Relaxed surfaces of MnTe2O5 (P42/nbc)

Miller indices refer to the conventional cell with roughly a = 8.8 Å, c = 13.0 Å. A slab's termination, or an adsorbate's site, needn't be the most stable one. Unless it was free, the lattice is the bulk crystal's, which may come from another functional.

A (110) slab with CO added as an adsorbate (1 C, 16 Mn, 81 O and 32 Te atoms), relaxed in r2SCAN with the first 64 atoms held:
130
Lattice="12.4334 0 0 0 12.9427 0 0 0 28.5776" pbc="T T F"
O 6.217 3.236 6.237
O 0 9.707 6.237
O 4.246 1.121 6.32
O 8.187 5.35 6.32
O 1.971 7.593 6.32
O 10.462 11.821 6.32
Te 5.973 1.371 6.713
Te 6.461 5.1 6.713
Te 0.244 7.842 6.713
Te 12.189 11.572 6.713
O 5.796 1.602 8.601
O 6.637 4.869 8.601
O 0.42 8.073 8.601
O 12.013 11.341 8.601
O 8.373 0.583 9.332
Te 2.97 1.512 9.277
Te 9.464 4.96 9.277
O 4.061 5.888 9.332
O 10.277 7.055 9.332
Te 3.247 7.983 9.277
Te 9.186 11.431 9.277
O 2.156 12.359 9.332
O 11.024 1.745 9.515
O 1.409 4.727 9.515
O 7.626 8.216 9.515
O 4.808 11.198 9.515
Mn 0 0 9.93
Mn 6.217 0 9.93
Mn 0 3.236 9.93
O 3.783 3.236 9.93
Mn 6.217 3.236 9.93
O 8.651 3.236 9.93
Mn 0 6.471 9.93
Mn 6.217 6.471 9.93
Mn 0 9.707 9.93
O 2.434 9.707 9.93
Mn 6.217 9.707 9.93
O 9.999 9.707 9.93
O 1.409 1.745 10.346
O 11.024 4.727 10.346
O 4.808 8.216 10.346
O 7.626 11.198 10.346
O 4.04 0.619 10.544
O 8.393 5.853 10.544
O 2.176 7.09 10.544
O 10.257 12.324 10.544
Te 9.488 1.515 10.573
Te 2.946 4.956 10.573
Te 9.162 7.987 10.573
Te 3.271 11.427 10.573
O 6.633 1.745 11.339
O 5.801 4.727 11.339
O 12.018 8.216 11.339
O 0.416 11.198 11.339
O 11.82 0.619 12.107
O 0.614 5.853 12.107
O 6.831 7.09 12.107
O 5.603 12.324 12.107
O 0 3.236 12.364
O 6.217 9.707 12.364
Te 5.574 1.515 12.876
Te 6.859 4.956 12.876
Te 0.643 7.987 12.876
Te 11.791 11.427 12.876
Te 0.644 1.52 13.214
Te 11.789 4.943 13.205
Te 5.574 7.993 13.216
Te 6.863 11.417 13.208
O 6.217 3.237 13.723
O 0.004 9.708 13.729
O 6.823 0.625 13.977
O 5.619 5.851 13.984
O 11.825 7.093 13.974
O 0.609 12.327 13.972
O 12.046 1.768 14.76
O 0.387 4.705 14.755
O 6.604 8.239 14.763
O 5.833 11.176 14.757
O 2.225 0.62 15.543
O 10.21 5.832 15.535
O 8.433 12.322 15.541
Te 9.185 1.488 15.628
Te 3.252 4.979 15.613
O 3.996 7.087 15.552
Te 9.451 7.955 15.593
Te 2.986 11.446 15.592
O 11.043 11.231 15.831
O 4.837 1.719 15.879
Mn 6.218 3.229 15.926
O 7.605 4.733 15.91
O 1.369 8.188 15.889
Mn 12.424 9.713 15.966
Mn 6.22 6.471 16.113
Mn 12.431 6.471 16.074
Mn 0.015 12.941 16.094
Mn 6.212 12.94 16.087
O 2.416 3.227 16.186
O 10.027 3.23 16.238
O 3.806 9.693 16.165
O 8.631 9.71 16.169
Mn 0.021 3.245 16.271
Mn 6.197 9.713 16.275
O 1.378 11.187 16.537
O 7.579 1.743 16.581
O 4.86 4.713 16.556
O 11.053 8.208 16.551
O 10.25 0.574 16.901
Te 3.226 1.517 16.875
Te 9.224 4.944 16.883
O 2.178 5.884 16.893
O 8.386 7.058 16.875
Te 2.986 7.987 16.878
Te 9.45 11.41 16.851
O 4.057 12.349 16.873
O 0.422 1.56 17.472
O 12.002 4.939 17.5
O 5.795 8.037 17.49
O 6.666 11.4 17.504
C 12.242 9.868 18.719
Te 0.31 1.581 19.381
O 1.089 3.393 19.405
Te 0.006 5.01 19.364
Te 5.848 8.046 19.401
O 5.142 9.888 19.427
Te 6.293 11.456 19.379
O 0.287 9.185 19.478
O 1.801 0.664 19.743
O 4.306 7.196 19.713
O 10.906 4.347 20.016
O 7.815 10.716 19.974

A (110) slab (16 Mn, 80 O and 32 Te atoms), relaxed in HSE06+D4 with the first 64 atoms held:
128
Lattice="12.4334 0 0 0 12.9427 0 0 0 28.5776" pbc="T T F"
O 6.217 3.236 6.237
O 0 9.707 6.237
O 4.246 1.121 6.32
O 8.187 5.35 6.32
O 1.971 7.593 6.32
O 10.462 11.821 6.32
Te 5.973 1.371 6.713
Te 6.461 5.1 6.713
Te 0.244 7.842 6.713
Te 12.189 11.572 6.713
O 5.796 1.602 8.601
O 6.637 4.869 8.601
O 0.42 8.073 8.601
O 12.013 11.341 8.601
O 8.373 0.583 9.332
Te 2.97 1.512 9.277
Te 9.464 4.96 9.277
O 4.061 5.888 9.332
O 10.277 7.055 9.332
Te 3.247 7.983 9.277
Te 9.186 11.431 9.277
O 2.156 12.359 9.332
O 11.024 1.745 9.515
O 1.409 4.727 9.515
O 7.626 8.216 9.515
O 4.808 11.198 9.515
Mn 0 0 9.93
Mn 6.217 0 9.93
Mn 0 3.236 9.93
O 3.783 3.236 9.93
Mn 6.217 3.236 9.93
O 8.651 3.236 9.93
Mn 0 6.471 9.93
Mn 6.217 6.471 9.93
Mn 0 9.707 9.93
O 2.434 9.707 9.93
Mn 6.217 9.707 9.93
O 9.999 9.707 9.93
O 1.409 1.745 10.346
O 11.024 4.727 10.346
O 4.808 8.216 10.346
O 7.626 11.198 10.346
O 4.04 0.619 10.544
O 8.393 5.853 10.544
O 2.176 7.09 10.544
O 10.257 12.324 10.544
Te 9.488 1.515 10.573
Te 2.946 4.956 10.573
Te 9.162 7.987 10.573
Te 3.271 11.427 10.573
O 6.633 1.745 11.339
O 5.801 4.727 11.339
O 12.018 8.216 11.339
O 0.416 11.198 11.339
O 11.82 0.619 12.107
O 0.614 5.853 12.107
O 6.831 7.09 12.107
O 5.603 12.324 12.107
O 0 3.236 12.364
O 6.217 9.707 12.364
Te 5.574 1.515 12.876
Te 6.859 4.956 12.876
Te 0.643 7.987 12.876
Te 11.791 11.427 12.876
Te 0.635 1.523 13.186
Te 11.789 4.942 13.168
Te 5.581 7.995 13.186
Te 6.862 11.413 13.168
O 6.219 3.237 13.685
O 12.43 9.708 13.685
O 6.837 0.628 13.933
O 5.61 5.848 13.945
O 11.812 7.099 13.932
O 0.607 12.319 13.945
O 12.033 1.761 14.715
O 0.385 4.71 14.703
O 6.617 8.233 14.715
O 5.832 11.182 14.702
O 2.228 0.62 15.475
Te 3.249 4.974 15.536
O 10.187 5.834 15.455
O 3.988 7.09 15.474
Te 2.97 11.444 15.535
O 8.464 12.307 15.453
Te 9.179 1.492 15.554
Te 9.47 7.965 15.553
O 4.829 1.71 15.779
O 1.386 8.18 15.779
Mn 6.215 3.232 15.884
O 7.596 4.756 15.858
Mn 0.002 9.703 15.884
O 11.056 11.229 15.86
Mn 12.431 6.47 16.009
Mn 6.215 12.941 16.008
Mn 0.016 0.001 16.06
O 2.444 3.224 16.085
O 9.976 3.239 16.136
Mn 6.205 6.473 16.06
O 3.774 9.693 16.079
O 8.675 9.713 16.133
Mn 0.015 3.244 16.206
Mn 6.2 9.716 16.206
O 7.583 1.739 16.503
O 4.834 4.706 16.489
O 11.066 8.211 16.502
O 1.385 11.175 16.487
O 10.218 0.588 16.828
Te 3.236 1.517 16.776
Te 9.219 4.954 16.796
O 2.187 5.885 16.799
O 8.429 7.06 16.825
Te 2.981 7.988 16.775
Te 9.431 11.427 16.796
O 4.033 12.354 16.796
O 0.405 1.569 17.424
O 11.997 4.945 17.429
O 5.808 8.04 17.423
O 6.656 11.417 17.428
Te 0.427 1.617 19.316
O 1.15 3.438 19.274
Te 0.033 5.011 19.265
Te 5.783 8.091 19.316
O 5.062 9.913 19.268
Te 6.181 11.485 19.263
O 1.953 0.743 19.586
O 4.256 7.219 19.585
O 10.981 4.294 19.941
O 7.663 10.766 19.944

A (110) slab with CO added as an adsorbate (1 C, 16 Mn, 81 O and 32 Te atoms), relaxed in HSE06+D4 with the first 64 atoms held:
130
Lattice="12.4334 0 0 0 12.9427 0 0 0 28.5776" pbc="T T F"
O 6.217 3.236 6.237
O 0 9.707 6.237
O 4.246 1.121 6.32
O 8.187 5.35 6.32
O 1.971 7.593 6.32
O 10.462 11.821 6.32
Te 5.973 1.371 6.713
Te 6.461 5.1 6.713
Te 0.244 7.842 6.713
Te 12.189 11.572 6.713
O 5.796 1.602 8.601
O 6.637 4.869 8.601
O 0.42 8.073 8.601
O 12.013 11.341 8.601
O 8.373 0.583 9.332
Te 2.97 1.512 9.277
Te 9.464 4.96 9.277
O 4.061 5.888 9.332
O 10.277 7.055 9.332
Te 3.247 7.983 9.277
Te 9.186 11.431 9.277
O 2.156 12.359 9.332
O 11.024 1.745 9.515
O 1.409 4.727 9.515
O 7.626 8.216 9.515
O 4.808 11.198 9.515
Mn 0 0 9.93
Mn 6.217 0 9.93
Mn 0 3.236 9.93
O 3.783 3.236 9.93
Mn 6.217 3.236 9.93
O 8.651 3.236 9.93
Mn 0 6.471 9.93
Mn 6.217 6.471 9.93
Mn 0 9.707 9.93
O 2.434 9.707 9.93
Mn 6.217 9.707 9.93
O 9.999 9.707 9.93
O 1.409 1.745 10.346
O 11.024 4.727 10.346
O 4.808 8.216 10.346
O 7.626 11.198 10.346
O 4.04 0.619 10.544
O 8.393 5.853 10.544
O 2.176 7.09 10.544
O 10.257 12.324 10.544
Te 9.488 1.515 10.573
Te 2.946 4.956 10.573
Te 9.162 7.987 10.573
Te 3.271 11.427 10.573
O 6.633 1.745 11.339
O 5.801 4.727 11.339
O 12.018 8.216 11.339
O 0.416 11.198 11.339
O 11.82 0.619 12.107
O 0.614 5.853 12.107
O 6.831 7.09 12.107
O 5.603 12.324 12.107
O 0 3.236 12.364
O 6.217 9.707 12.364
Te 5.574 1.515 12.876
Te 6.859 4.956 12.876
Te 0.643 7.987 12.876
Te 11.791 11.427 12.876
Te 0.637 1.521 13.186
Te 11.788 4.942 13.167
Te 5.58 7.994 13.186
Te 6.861 11.415 13.172
O 6.221 3.237 13.686
O 0 9.709 13.688
O 6.835 0.626 13.935
O 5.612 5.849 13.948
O 11.811 7.097 13.932
O 0.614 12.323 13.938
O 12.035 1.759 14.716
O 0.381 4.71 14.705
O 6.61 8.233 14.719
O 5.833 11.181 14.706
O 2.234 0.622 15.467
Te 3.249 4.978 15.541
O 10.187 5.829 15.452
O 3.982 7.092 15.468
Te 9.457 7.961 15.537
Te 2.977 11.45 15.529
O 8.452 12.316 15.46
Te 9.178 1.492 15.57
O 4.835 1.707 15.784
O 1.37 8.179 15.788
O 11.047 11.245 15.792
Mn 6.214 3.232 15.889
O 7.596 4.752 15.865
Mn 12.425 9.714 15.909
Mn 12.422 6.473 16.004
Mn 6.219 12.94 16.016
Mn 0.022 -0.001 16.051
O 2.449 3.224 16.083
Mn 6.205 6.471 16.063
O 3.77 9.693 16.07
O 8.669 9.714 16.098
Mn 0.006 3.246 16.205
O 9.982 3.236 16.161
Mn 6.193 9.713 16.21
O 7.581 1.74 16.515
O 4.839 4.713 16.49
O 11.05 8.208 16.488
O 1.388 11.186 16.477
O 10.214 0.577 16.845
Te 3.237 1.518 16.773
Te 9.219 4.959 16.8
O 2.191 5.887 16.81
O 8.42 7.061 16.819
Te 2.974 7.989 16.772
Te 9.448 11.42 16.772
O 4.035 12.355 16.801
O 0.407 1.568 17.414
O 12.005 4.95 17.435
O 5.796 8.037 17.431
O 6.66 11.407 17.435
C 12.215 9.792 18.776
O 1.201 3.427 19.237
Te 0.424 1.63 19.305
Te 0.112 5.024 19.252
Te 5.736 8.09 19.322
O 5.037 9.918 19.262
Te 6.197 11.463 19.27
O 1.92 0.708 19.589
O 4.191 7.24 19.568
O 0.192 9.109 19.565
O 7.66 10.691 19.942
O 11.078 4.333 19.996

A (110) slab (16 Mn, 80 O and 32 Te atoms), relaxed in r2SCAN+U with the first 100 atoms held:
128
Lattice="12.4651 0 0 0 12.9671 0 0 0 28.6024" pbc="T T F"
O 2.188 0.622 9.316
Te 9.185 1.518 9.297
Te 3.28 4.966 9.297
O 10.277 5.861 9.316
O 4.045 7.106 9.316
Te 9.512 8.001 9.297
Te 2.953 11.449 9.297
O 8.42 12.345 9.316
O 4.814 1.744 9.514
O 7.651 4.74 9.514
O 1.419 8.227 9.514
O 11.046 11.223 9.514
Mn 0 0 9.935
Mn 6.233 0 9.935
Mn 0 3.242 9.935
O 2.447 3.242 9.935
Mn 6.233 3.242 9.935
O 10.018 3.242 9.935
Mn 0 6.484 9.935
Mn 6.233 6.484 9.935
Mn 0 9.725 9.935
O 3.785 9.725 9.935
Mn 6.233 9.725 9.935
O 8.68 9.725 9.935
O 7.651 1.744 10.357
O 4.814 4.74 10.357
O 11.046 8.227 10.357
O 1.419 11.223 10.357
O 10.277 0.622 10.555
Te 3.28 1.518 10.573
Te 9.185 4.966 10.573
O 2.188 5.861 10.555
O 8.42 7.106 10.555
Te 2.953 8.001 10.573
Te 9.512 11.449 10.573
O 4.045 12.345 10.555
O 0.421 1.744 11.354
O 12.044 4.74 11.354
O 5.811 8.227 11.354
O 6.654 11.223 11.354
O 5.613 0.622 12.123
O 6.852 5.861 12.123
O 0.619 7.106 12.123
O 11.846 12.345 12.123
O 6.233 3.242 12.382
O 0 9.725 12.382
Te 11.827 1.518 12.888
Te 0.638 4.966 12.888
Te 6.871 8.001 12.888
Te 5.595 11.449 12.888
Te 6.871 1.518 13.215
Te 5.595 4.966 13.215
Te 11.827 8.001 13.215
Te 0.638 11.449 13.215
O 0 3.242 13.721
O 6.233 9.725 13.721
O 0.619 0.622 13.98
O 11.846 5.861 13.98
O 5.613 7.106 13.98
O 6.852 12.345 13.98
O 5.811 1.744 14.749
O 6.654 4.74 14.749
O 0.421 8.227 14.749
O 12.044 11.223 14.749
O 8.42 0.622 15.548
Te 2.953 1.518 15.53
Te 9.512 4.966 15.53
O 4.045 5.861 15.548
O 10.277 7.106 15.548
Te 3.28 8.001 15.53
Te 9.185 11.449 15.53
O 2.188 12.345 15.548
O 11.046 1.744 15.746
O 1.419 4.74 15.746
O 7.651 8.227 15.746
O 4.814 11.223 15.746
Mn 0 0 16.168
Mn 6.233 0 16.168
Mn 0 3.242 16.168
O 3.785 3.242 16.168
Mn 6.233 3.242 16.168
O 8.68 3.242 16.168
Mn 0 6.484 16.168
Mn 6.233 6.484 16.168
Mn 0 9.725 16.168
O 2.447 9.725 16.168
Mn 6.233 9.725 16.168
O 10.018 9.725 16.168
O 1.419 1.744 16.589
O 11.046 4.74 16.589
O 4.814 8.227 16.589
O 7.651 11.223 16.589
O 4.045 0.622 16.787
Te 9.512 1.518 16.806
Te 2.953 4.966 16.806
O 8.42 5.861 16.787
O 2.188 7.106 16.787
Te 9.185 8.001 16.806
Te 3.28 11.449 16.806
O 10.277 12.345 16.787
O 1.743 4.275 6.177
O 7.97 8.7 6.176
O 10.581 0.761 6.394
O 4.332 12.201 6.401
O 11.483 3.438 6.582
O 5.244 9.528 6.583
Te 12.139 1.579 6.706
Te 0.183 4.986 6.699
Te 6.413 7.982 6.699
Te 5.895 11.387 6.704
O 12.06 1.61 8.611
O 0.45 4.927 8.586
O 6.683 8.041 8.585
O 5.829 11.357 8.609
O 6.64 1.609 17.493
O 5.781 4.926 17.516
O 12.015 8.041 17.517
O 0.405 11.357 17.492
Te 6.553 1.58 19.398
Te 6.049 4.991 19.403
Te 12.284 7.98 19.403
Te 0.321 11.388 19.397
O 7.207 3.439 19.524
O 0.98 9.531 19.521
O 8.109 0.762 19.718
O 1.877 12.21 19.711
O 4.485 4.29 19.926
O 10.723 8.687 19.927

A (110) slab with H2O added as an adsorbate (2 H, 16 Mn, 81 O and 32 Te atoms), relaxed in r2SCAN+U with the first 38 atoms held:
131
Lattice="12.4651 0 0 0 12.9671 0 0 0 28.6024" pbc="T T F"
O 1.743 4.275 6.177
O 7.97 8.7 6.176
O 10.581 0.761 6.394
O 4.332 12.201 6.401
O 11.483 3.438 6.582
O 5.244 9.528 6.583
Te 12.139 1.579 6.706
Te 0.183 4.986 6.699
Te 6.413 7.982 6.699
Te 5.895 11.387 6.704
O 12.06 1.61 8.611
O 0.45 4.927 8.586
O 6.683 8.041 8.585
O 5.829 11.357 8.609
O 2.188 0.622 9.316
Te 9.185 1.518 9.297
Te 3.28 4.966 9.297
O 10.277 5.861 9.316
O 4.045 7.106 9.316
Te 9.512 8.001 9.297
Te 2.953 11.449 9.297
O 8.42 12.345 9.316
O 4.814 1.744 9.514
O 7.651 4.74 9.514
O 1.419 8.227 9.514
O 11.046 11.223 9.514
Mn 0 0 9.935
Mn 6.233 0 9.935
Mn 0 3.242 9.935
O 2.447 3.242 9.935
Mn 6.233 3.242 9.935
O 10.018 3.242 9.935
Mn 0 6.484 9.935
Mn 6.233 6.484 9.935
Mn 0 9.725 9.935
O 3.785 9.725 9.935
Mn 6.233 9.725 9.935
O 8.68 9.725 9.935
O 4.9 4.764 10.239
O 11.133 8.205 10.24
O 7.569 1.723 10.255
O 1.336 11.245 10.256
O 10.225 0.641 10.612
Te 3.275 1.512 10.561
Te 9.195 4.961 10.564
O 2.25 5.843 10.617
O 8.483 7.125 10.617
Te 2.963 8.005 10.564
Te 9.505 11.452 10.561
O 3.992 12.327 10.61
O 0.392 1.725 11.349
O 12.064 4.752 11.335
O 5.838 8.215 11.338
O 6.637 11.237 11.343
O 5.61 0.622 12.138
O 6.852 5.861 12.135
O 0.614 7.108 12.141
O 11.83 12.343 12.16
O 6.23 3.245 12.363
O 12.456 9.73 12.386
Te 11.793 1.472 12.868
Te 0.644 4.995 12.871
Te 6.89 7.967 12.868
Te 5.58 11.485 12.869
Te 6.869 1.527 13.241
Te 5.587 4.952 13.229
Te 11.813 8.018 13.234
Te 0.628 11.445 13.27
O 12.448 3.24 13.684
O 6.248 9.726 13.683
O 0.585 0.611 13.999
O 11.843 5.864 13.978
O 5.623 7.102 13.977
O 6.844 12.359 13.98
O 5.823 1.783 14.766
O 6.613 4.711 14.774
O 0.372 8.251 14.783
O 12.062 11.186 14.808
O 10.211 7.114 15.549
O 8.443 0.611 15.576
Te 2.94 1.487 15.627
Te 9.467 4.976 15.629
O 3.996 5.847 15.555
Te 3.22 7.998 15.616
O 2.188 12.362 15.589
Te 9.196 11.471 15.651
O 4.804 11.265 15.76
O 11.057 1.703 15.927
Mn 12.442 3.235 15.878
O 1.383 4.756 15.888
O 7.6 8.205 15.925
Mn 6.201 9.736 15.881
Mn 6.205 0.004 16.124
Mn 6.199 6.497 16.105
Mn 12.447 6.467 16.097
O 3.794 3.234 16.236
O 8.651 3.223 16.195
O 2.399 9.742 16.165
O 10.022 9.718 16.245
Mn 12.45 12.959 16.171
Mn 6.204 3.257 16.301
Mn 0.026 9.709 16.331
O 1.348 1.769 16.583
O 11.079 4.724 16.572
O 4.827 8.261 16.564
O 7.589 11.199 16.599
O 4.034 0.579 16.889
Te 9.441 1.515 16.908
Te 2.992 4.951 16.878
O 8.409 5.874 16.917
O 2.163 7.088 16.897
Te 9.222 8.005 16.89
Te 3.272 11.457 16.865
O 10.251 12.373 16.936
O 6.649 1.578 17.493
O 5.758 4.959 17.541
O 11.987 7.993 17.542
O 0.406 11.388 17.568
H 6.763 11.467 18.562
O 5.813 11.625 18.675
Te 6.401 1.544 19.385
Te 6.114 5.01 19.419
Te 12.37 7.922 19.41
O 7.155 3.375 19.509
O 1.081 9.469 19.451
Te 0.438 11.337 19.473
H 5.616 11.432 19.597
O 2.029 12.11 19.75
O 7.886 0.652 19.834
O 4.526 4.425 20.01
O 10.863 8.67 20.031

A (110) slab with NH3 added as an adsorbate (3 H, 16 Mn, 1 N, 80 O and 32 Te atoms), relaxed in r2SCAN+U with the first 38 atoms held:
132
Lattice="12.4651 0 0 0 12.9671 0 0 0 28.6024" pbc="T T F"
O 1.743 4.275 6.177
O 7.97 8.7 6.176
O 10.581 0.761 6.394
O 4.332 12.201 6.401
O 11.483 3.438 6.582
O 5.244 9.528 6.583
Te 12.139 1.579 6.706
Te 0.183 4.986 6.699
Te 6.413 7.982 6.699
Te 5.895 11.387 6.704
O 12.06 1.61 8.611
O 0.45 4.927 8.586
O 6.683 8.041 8.585
O 5.829 11.357 8.609
O 2.188 0.622 9.316
Te 9.185 1.518 9.297
Te 3.28 4.966 9.297
O 10.277 5.861 9.316
O 4.045 7.106 9.316
Te 9.512 8.001 9.297
Te 2.953 11.449 9.297
O 8.42 12.345 9.316
O 4.814 1.744 9.514
O 7.651 4.74 9.514
O 1.419 8.227 9.514
O 11.046 11.223 9.514
Mn 0 0 9.935
Mn 6.233 0 9.935
Mn 0 3.242 9.935
O 2.447 3.242 9.935
Mn 6.233 3.242 9.935
O 10.018 3.242 9.935
Mn 0 6.484 9.935
Mn 6.233 6.484 9.935
Mn 0 9.725 9.935
O 3.785 9.725 9.935
Mn 6.233 9.725 9.935
O 8.68 9.725 9.935
O 4.9 4.764 10.238
O 11.134 8.204 10.239
O 7.57 1.723 10.256
O 1.336 11.244 10.257
O 10.225 0.64 10.611
Te 3.274 1.513 10.561
Te 9.195 4.962 10.564
O 2.25 5.843 10.617
O 8.483 7.125 10.616
Te 2.963 8.006 10.564
Te 9.506 11.454 10.561
O 3.991 12.325 10.612
O 0.399 1.725 11.346
O 12.073 4.753 11.339
O 5.837 8.222 11.344
O 6.638 11.235 11.34
O 5.61 0.625 12.132
O 6.85 5.869 12.128
O 0.622 7.106 12.146
O 11.837 12.34 12.16
O 6.23 3.253 12.353
O -0.001 9.721 12.39
Te 11.816 1.477 12.877
Te 0.667 5 12.865
Te 6.9 7.972 12.867
Te 5.591 11.485 12.871
Te 6.884 1.537 13.215
Te 5.596 4.961 13.235
Te 11.827 8.007 13.256
Te 0.644 11.438 13.255
O 0.018 3.24 13.686
O 6.262 9.73 13.693
O 0.614 0.607 13.99
O 11.872 5.862 13.987
O 5.649 7.104 13.993
O 6.864 12.365 13.961
O 5.863 1.788 14.759
O 6.643 4.715 14.761
O 0.398 8.245 14.795
O 12.094 11.182 14.805
O 8.504 0.613 15.524
Te 2.983 1.497 15.634
Te 9.506 5.025 15.618
O 4.035 5.85 15.578
O 10.234 7.101 15.573
Te 9.232 11.476 15.637
O 2.232 12.347 15.578
Te 3.277 7.982 15.651
O 11.1 1.712 15.91
Mn 0.009 3.251 15.881
O 1.411 4.774 15.917
Mn 6.263 9.724 15.905
O 4.859 11.254 15.865
O 7.651 8.204 15.969
Mn 0.016 0.002 16.149
Mn 6.256 0.001 16.082
Mn 0 6.473 16.122
Mn 6.27 6.483 16.126
O 3.817 3.24 16.227
O 8.678 3.215 16.152
O 2.441 9.736 16.205
Mn 6.319 3.257 16.285
Mn 0.079 9.72 16.329
O 10.044 9.723 16.295
O 7.602 11.248 16.545
O 1.379 1.769 16.572
O 11.104 4.73 16.582
O 4.883 8.248 16.593
O 4.056 0.583 16.909
Te 9.471 1.532 16.87
Te 3.027 4.949 16.899
O 8.392 5.828 16.908
O 2.223 7.082 16.942
Te 3.273 11.46 16.888
O 10.285 12.377 16.923
Te 9.257 8.028 16.958
O 6.679 1.549 17.477
O 5.795 4.918 17.552
O 12.075 8.028 17.571
O 0.448 11.412 17.557
H 8.097 10.588 18.776
N 8.193 9.614 19.043
Te 6.399 1.531 19.365
Te 6.246 4.991 19.406
Te 12.437 7.985 19.435
O 7.242 3.317 19.492
O 1.115 9.55 19.492
Te 0.423 11.407 19.463
H 7.409 9.394 19.646
H 9.039 9.521 19.605
O 7.799 0.518 19.826
O 1.978 12.235 19.765
O 10.914 8.72 20.048
O 4.677 4.464 20.093

A (110) slab with NH3 added as an adsorbate (3 H, 16 Mn, 1 N, 80 O and 32 Te atoms), relaxed in r2SCAN+U with the first 38 atoms held:
132
Lattice="12.4651 0 0 0 12.9671 0 0 0 28.6024" pbc="T T F"
O 1.743 4.275 6.177
O 7.97 8.7 6.176
O 10.581 0.761 6.394
O 4.332 12.201 6.401
O 11.483 3.438 6.582
O 5.244 9.528 6.583
Te 12.139 1.579 6.706
Te 0.183 4.986 6.699
Te 6.413 7.982 6.699
Te 5.895 11.387 6.704
O 12.06 1.61 8.611
O 0.45 4.927 8.586
O 6.683 8.041 8.585
O 5.829 11.357 8.609
O 2.188 0.622 9.316
Te 9.185 1.518 9.297
Te 3.28 4.966 9.297
O 10.277 5.861 9.316
O 4.045 7.106 9.316
Te 9.512 8.001 9.297
Te 2.953 11.449 9.297
O 8.42 12.345 9.316
O 4.814 1.744 9.514
O 7.651 4.74 9.514
O 1.419 8.227 9.514
O 11.046 11.223 9.514
Mn 0 0 9.935
Mn 6.233 0 9.935
Mn 0 3.242 9.935
O 2.447 3.242 9.935
Mn 6.233 3.242 9.935
O 10.018 3.242 9.935
Mn 0 6.484 9.935
Mn 6.233 6.484 9.935
Mn 0 9.725 9.935
O 3.785 9.725 9.935
Mn 6.233 9.725 9.935
O 8.68 9.725 9.935
O 4.901 4.763 10.24
O 11.133 8.204 10.238
O 7.569 1.723 10.255
O 1.336 11.245 10.254
O 10.224 0.64 10.612
Te 3.274 1.513 10.561
Te 9.196 4.961 10.564
O 2.25 5.843 10.616
O 8.482 7.125 10.616
Te 2.962 8.005 10.564
Te 9.506 11.453 10.561
O 3.992 12.327 10.612
O 0.395 1.723 11.342
O 12.065 4.753 11.335
O 5.837 8.215 11.338
O 6.63 11.24 11.345
O 6.855 5.862 12.141
O 0.614 7.105 12.141
O 5.607 0.626 12.152
O 11.837 12.34 12.153
O 6.233 3.245 12.381
O -0.001 9.723 12.372
Te 11.804 1.467 12.866
Te 0.649 4.999 12.868
Te 6.893 7.972 12.866
Te 5.577 11.492 12.871
Te 5.594 4.955 13.242
Te 11.822 8.021 13.241
Te 6.873 1.527 13.255
Te 0.639 11.437 13.258
O 12.461 3.237 13.676
O 6.241 9.729 13.684
O 0.605 0.608 13.985
O 11.851 5.86 13.984
O 5.634 7.106 13.984
O 6.842 12.36 13.985
O 5.841 1.781 14.792
O 6.623 4.718 14.787
O 0.39 8.256 14.78
O 12.077 11.176 14.794
O 3.995 5.856 15.544
O 10.223 7.11 15.55
O 8.438 0.614 15.579
Te 2.97 1.493 15.632
Te 9.453 4.967 15.627
Te 3.247 7.999 15.621
Te 9.196 11.476 15.639
O 2.229 12.36 15.568
O 11.066 1.701 15.883
Mn 12.458 3.233 15.857
O 1.38 4.768 15.903
O 7.631 8.202 15.928
Mn 6.228 9.728 15.88
O 4.843 11.266 15.895
Mn 6.231 0.007 16.148
Mn 6.226 6.507 16.109
Mn 12.452 6.479 16.103
Mn 0.006 12.964 16.141
O 8.644 3.216 16.181
O 3.806 3.251 16.23
O 10.039 9.729 16.239
O 2.427 9.75 16.178
Mn 6.229 3.259 16.321
Mn 0.053 9.7 16.359
O 1.362 1.774 16.561
O 11.064 4.696 16.578
O 4.856 8.249 16.57
O 7.591 11.2 16.573
O 4.037 0.593 16.917
Te 9.472 1.502 16.895
Te 2.998 4.962 16.877
O 8.425 5.858 16.938
O 2.184 7.097 16.9
Te 9.261 8.025 16.892
Te 3.24 11.463 16.9
O 10.249 12.39 16.924
O 6.648 1.583 17.546
O 5.756 4.978 17.541
O 11.974 7.973 17.54
O 0.417 11.423 17.513
H 10.774 5.213 18.542
O 1.089 9.52 19.333
Te 6.104 5.049 19.415
N 10.938 5.694 19.426
Te 12.445 7.87 19.409
Te 0.387 11.33 19.432
Te 6.557 1.616 19.453
O 7.242 3.476 19.487
H 10.067 6.115 19.732
O 1.924 12.198 19.74
O 8.106 0.801 19.811
O 4.565 4.353 20.012
H 11.197 5.001 20.119
O 10.98 8.643 20.103
